Relaxed structures: R-3m CaCN2(01-12) on R-3m Sb2Te2Se(0001)

4 cells of CaCN2(01-12) on 5 of Sb2Te2Se(0001), with [2-1-10] along [10-10]; the film is strained by −0.8% and −2.4% in the plane and +3.0% along its normal. The learned potential PET-MAD placed the film on the substrate, for up to three pairs of terminations. DFT then relaxed up to 6 Å on each side of the interface, with the rest of the substrate held and the rest of the film rigid, and the same atoms of each slab alone.

The interface (28 C, 28 Ca, 56 N, 30 Sb, 15 Se and 30 Te atoms), relaxed in r2SCAN+rVV10:
187
Lattice="0 7.273 0 -10.4977 -3.6365 0 0 0 64" pbc="T T F"
Te -8.393 -0.001 7.523
Te -4.194 -0.001 7.523
Te -10.493 3.635 7.523
Te -6.294 3.635 7.523
Te -2.095 3.635 7.523
Sb -8.394 -2.423 9.247
Sb -10.494 1.214 9.247
Sb -6.295 1.213 9.247
Sb -2.096 1.214 9.247
Sb -4.195 4.85 9.247
Se -10.492 -1.21 11.043
Se -6.293 -1.21 11.043
Se -8.392 2.427 11.043
Se -4.193 2.427 11.043
Se -2.094 6.063 11.043
Sb -8.398 0 12.837
Sb -4.199 0 12.837
Sb 0 0 12.837
Sb -6.299 3.636 12.837
Sb -2.099 3.637 12.837
Te -8.398 -2.424 14.571
Te -6.299 1.212 14.571
Te -2.099 1.212 14.571
Te -4.199 4.849 14.571
Te 0 4.849 14.571
Te -6.299 -1.212 17.68
Te -8.398 2.424 17.68
Te -4.199 2.424 17.68
Te 0 2.424 17.68
Te -2.099 6.061 17.68
Sb -8.398 0 19.415
Sb -4.199 0 19.415
Sb 0 0 19.415
Sb -6.299 3.636 19.415
Sb -2.099 3.637 19.415
Se -8.398 -2.424 21.196
Se -6.299 1.212 21.196
Se -2.099 1.212 21.196
Se -4.199 4.849 21.196
Se 0 4.849 21.196
Sb -6.299 -1.212 22.977
Sb -8.398 2.424 22.977
Sb -4.199 2.424 22.977
Sb 0 2.424 22.977
Sb -2.099 6.061 22.977
Te -8.398 0 24.712
Te -4.199 0 24.712
Te 0 0 24.712
Te -6.299 3.636 24.712
Te -2.099 3.637 24.712
Te -8.398 -2.424 27.821
Te -6.299 1.212 27.821
Te -2.099 1.212 27.821
Te -4.199 4.849 27.821
Te 0 4.849 27.821
Sb -6.299 -1.212 29.555
Sb -8.398 2.424 29.555
Sb -4.199 2.424 29.555
Sb 0 2.424 29.555
Sb -2.099 6.061 29.555
Se -6.303 3.63 31.309
Se -2.097 3.63 31.316
Se -8.397 0.003 31.365
Se -4.188 0.004 31.372
Se -10.496 3.629 31.356
Sb -8.408 -2.425 33.137
Sb -6.296 1.149 33.14
Sb -4.207 4.841 33.101
Sb -0.001 4.8 33.118
Sb -2.108 1.179 33.157
Te -8.424 2.401 34.812
Te -2.118 6.041 34.824
Te -10.468 -1.232 34.895
Te -6.268 -1.23 34.864
Te -4.209 2.413 34.856
N -6.909 0.595 37.68
N -1.654 0.607 37.682
N -6.905 4.233 37.655
N -1.657 4.218 37.661
Ca -8.356 -1.223 38.119
C -5.778 0.591 38.132
C -0.525 0.599 38.136
Ca -3.104 2.413 38.132
C -5.779 4.236 38.119
C -0.53 4.228 38.121
Ca -3.087 6.05 38.146
Ca -8.336 2.415 38.16
N -9.873 -3.043 38.59
N -9.882 0.599 38.584
N -4.629 0.584 38.586
N -4.633 4.241 38.584
N -8.028 -1.22 40.504
N -8.031 2.418 40.536
N -2.783 2.419 40.518
N -2.779 6.051 40.522
Ca -9.561 -3.037 41.032
Ca -9.561 0.593 41.03
Ca -4.311 0.594 41.031
Ca -4.314 4.233 41.03
C -6.935 -1.222 41.06
C -6.932 2.413 41.079
C -1.688 2.415 41.068
C -1.683 6.049 41.072
N -5.841 -1.225 41.616
N -5.832 2.409 41.62
N -0.59 2.411 41.617
N -0.585 6.047 41.618
N -9.104 -2.999 43.426
N -9.104 0.638 43.426
N -3.855 0.638 43.426
N -3.855 4.274 43.426
Ca -5.408 -1.262 44.014
C -8.032 0.553 44.014
C -2.783 0.553 44.014
Ca -5.408 2.375 44.014
Ca -0.159 2.375 44.014
C -8.032 4.189 44.014
C -2.783 4.189 44.014
Ca -0.159 6.011 44.014
N -6.96 0.472 44.603
N -1.712 0.472 44.603
N -6.96 4.109 44.603
N -1.712 4.109 44.603
N -10.323 -1.18 46.433
N -5.075 -1.18 46.433
N -10.323 2.456 46.433
N -5.075 2.456 46.433
C -9.252 -1.265 47.021
C -4.003 -1.265 47.021
Ca -6.628 0.556 47.02
Ca -1.379 0.556 47.02
C -9.252 2.371 47.021
C -4.003 2.371 47.021
Ca -6.628 4.193 47.02
Ca -1.379 4.193 47.02
N -8.18 -1.346 47.61
N -8.18 2.29 47.61
N -2.931 2.29 47.61
N -2.931 5.927 47.61
N -6.294 0.638 49.44
N -1.045 0.638 49.44
N -6.294 4.274 49.44
N -1.045 4.274 49.44
C -10.471 -3.084 50.028
Ca -7.847 -1.262 50.027
C -10.471 0.553 50.028
C -5.223 0.553 50.028
Ca -7.847 2.375 50.027
Ca -2.598 2.375 50.027
C -5.223 4.189 50.028
Ca -2.598 6.011 50.027
N -9.4 -3.164 50.617
N -9.4 0.472 50.617
N -4.151 0.472 50.617
N -4.151 4.109 50.617
N -7.413 -1.298 52.436
N -7.413 2.339 52.436
N -2.164 2.339 52.436
N -2.164 5.975 52.436
C -6.321 -1.301 52.989
Ca -8.941 0.517 53.034
Ca -3.692 0.517 53.034
C -6.321 2.335 52.989
C -1.072 2.335 52.989
Ca -8.941 4.154 53.034
Ca -3.692 4.154 53.034
C -1.072 5.972 52.989
N -10.479 -1.301 53.543
N -5.23 -1.301 53.543
N -10.479 2.336 53.543
N -5.23 2.336 53.543
N -8.608 0.519 55.507
N -3.359 0.519 55.507
N -8.608 4.155 55.507
N -3.359 4.155 55.507
Ca -10.164 -1.297 55.92
Ca -4.915 -1.298 55.92
Ca -10.164 2.339 55.92
Ca -4.915 2.339 55.92
C -7.468 0.519 55.992
C -2.219 0.519 55.992
C -7.468 4.155 55.992
C -2.219 4.155 55.992
N -6.346 0.522 56.458
N -1.097 0.522 56.458
N -6.346 4.158 56.458
N -1.097 4.158 56.458

The strained slab of R-3m CaCN2(01-12) alone (28 C, 28 Ca and 56 N atoms), relaxed in r2SCAN+rVV10:
112
Lattice="0 7.273 0 -10.4977 -3.6365 0 0 0 32" pbc="T T F"
N -6.897 0.603 6.605
N -1.648 0.603 6.605
N -6.897 4.24 6.605
N -1.648 4.24 6.605
Ca -8.323 -1.215 7.115
C -5.772 0.603 7.07
C -0.523 0.603 7.07
Ca -8.323 2.421 7.115
Ca -3.074 2.421 7.115
C -5.772 4.239 7.07
C -0.523 4.239 7.07
Ca -3.074 6.058 7.115
N -9.875 -3.034 7.54
N -9.875 0.602 7.54
N -4.626 0.603 7.54
N -4.626 4.239 7.54
N -8.027 -1.214 9.489
N -8.027 2.422 9.489
N -2.778 2.422 9.489
N -2.778 6.059 9.489
Ca -9.563 -3.035 9.997
C -6.932 -1.217 10.041
Ca -9.563 0.602 9.997
Ca -4.314 0.602 9.997
C -6.932 2.419 10.041
C -1.683 2.419 10.041
Ca -4.314 4.238 9.997
C -1.683 6.056 10.041
N -5.836 -1.221 10.59
N -5.836 2.416 10.59
N -0.587 2.416 10.59
N -0.587 6.053 10.59
N -9.104 -2.992 12.404
N -9.104 0.644 12.404
N -3.855 0.644 12.404
N -3.855 4.281 12.404
Ca -5.408 -1.256 12.991
C -8.032 0.559 12.992
C -2.783 0.559 12.992
Ca -5.408 2.381 12.991
Ca -0.159 2.381 12.991
C -8.032 4.196 12.992
C -2.783 4.196 12.992
Ca -0.159 6.017 12.991
N -6.96 0.478 13.581
N -1.712 0.478 13.581
N -6.96 4.115 13.581
N -1.712 4.115 13.581
N -10.323 -1.174 15.411
N -5.075 -1.174 15.411
N -10.323 2.462 15.411
N -5.075 2.462 15.411
C -9.252 -1.259 15.999
C -4.003 -1.259 15.999
Ca -6.628 0.563 15.998
Ca -1.379 0.563 15.998
C -9.252 2.377 15.999
C -4.003 2.378 15.999
Ca -6.628 4.199 15.998
Ca -1.379 4.199 15.998
N -8.18 -1.34 16.588
N -8.18 2.297 16.588
N -2.931 2.297 16.588
N -2.931 5.933 16.588
N -6.294 0.644 18.417
N -1.045 0.644 18.417
N -6.294 4.281 18.417
N -1.045 4.281 18.417
C -10.471 -3.077 19.006
Ca -7.847 -1.256 19.005
C -10.471 0.559 19.006
C -5.223 0.559 19.006
Ca -7.847 2.381 19.005
Ca -2.598 2.381 19.005
C -5.223 4.196 19.006
Ca -2.598 6.017 19.005
N -9.4 -3.158 19.595
N -9.4 0.478 19.595
N -4.151 0.478 19.595
N -4.151 4.115 19.595
N -7.413 -1.292 21.414
N -7.413 2.345 21.414
N -2.164 2.345 21.414
N -2.164 5.982 21.414
C -6.321 -1.295 21.966
Ca -8.941 0.524 22.011
Ca -3.692 0.524 22.011
C -6.321 2.342 21.966
C -1.072 2.342 21.966
Ca -8.941 4.16 22.011
Ca -3.692 4.16 22.011
C -1.072 5.978 21.966
N -10.479 -1.294 22.521
N -5.23 -1.294 22.521
N -10.479 2.342 22.521
N -5.23 2.342 22.521
N -8.608 0.525 24.485
N -3.359 0.525 24.485
N -8.608 4.162 24.485
N -3.359 4.162 24.485
Ca -10.164 -1.291 24.898
Ca -4.915 -1.291 24.898
Ca -10.164 2.345 24.898
Ca -4.915 2.345 24.898
C -7.468 0.525 24.97
C -2.219 0.525 24.97
C -7.468 4.162 24.97
C -2.219 4.162 24.97
N -6.346 0.528 25.436
N -1.097 0.528 25.436
N -6.346 4.165 25.436
N -1.097 4.165 25.436
